Relaxed structures: NiAl(110) on Al2O3(11−20) (corundum structure)

The metal film is strained to fit the substrate, and the learned potential PET-MAD placed it. DFT then relaxed the substrate's upper half and the film's two nearest planes, with the rest of the film rigid.

The substrate's slab alone (16 Al and 24 O atoms), relaxed in r2SCAN+rVV10:
40
Lattice="0.5206 5.094 0 -6.9858 0 0 0 0 27.7159" pbc="T T F"
O -1.228 5.091 5.5
O -4.003 1.808 5.753
O -5.955 3.285 5.753
Al -2.392 1.327 6.387
Al -0.582 3.762 6.388
Al -5.741 1.606 6.475
Al -4.218 3.486 6.476
O -0.517 1.777 7.043
O -2.457 3.316 7.046
O -5.24 0 7.277
O -4.98 2.546 7.971
O -2.744 0.761 8.097
O -0.229 4.333 8.097
Al -4.406 1.021 8.821
Al -0.939 1.064 8.76
Al -2.034 4.03 8.76
Al -5.553 4.073 8.82
O -6.23 0.78 9.521
O -3.728 4.314 9.521
O -1.486 2.547 9.713
O -1.747 0 10.282
O -3.99 1.76 10.479
O -5.969 3.334 10.479
Al -5.813 1.524 11.157
Al -2.293 1.482 11.224
Al -4.145 3.57 11.157
Al -0.68 3.611 11.224
O -0.491 1.785 11.88
O -2.482 3.308 11.88
O -5.24 0 12.009
O -4.979 2.546 12.713
O -2.716 0.769 12.938
O -0.257 4.324 12.94
Al -4.478 0.94 13.506
Al -5.481 4.152 13.507
Al -0.842 1.214 13.594
Al -2.131 3.877 13.594
O -6.217 0.734 14.229
O -3.741 4.358 14.23
O -1.486 2.545 14.48

The strained film alone (12 Al and 12 Ni atoms), relaxed in r2SCAN+rVV10:
24
Lattice="0.5206 5.094 0 -6.9858 0 0 0 0 27.7159" pbc="T T F"
Al -5.041 0.543 16.499
Al -2.539 2.241 16.499
Al -0.037 3.939 16.499
Ni -0.297 1.392 16.717
Ni -4.781 3.09 16.717
Ni -2.279 4.788 16.717
Al -1.548 0.543 18.555
Ni -3.79 1.392 18.59
Al -6.032 2.241 18.555
Ni -1.288 3.09 18.59
Al -3.53 3.939 18.555
Ni -5.771 4.788 18.59
Al -5.041 0.543 20.525
Ni -0.297 1.392 20.525
Al -2.538 2.241 20.525
Ni -4.78 3.09 20.525
Al -0.036 3.939 20.525
Ni -2.278 4.788 20.525
Al -1.548 0.543 22.546
Ni -3.789 1.392 22.546
Al -6.031 2.241 22.546
Ni -1.287 3.09 22.546
Al -3.529 3.939 22.546
Ni -5.771 4.788 22.546
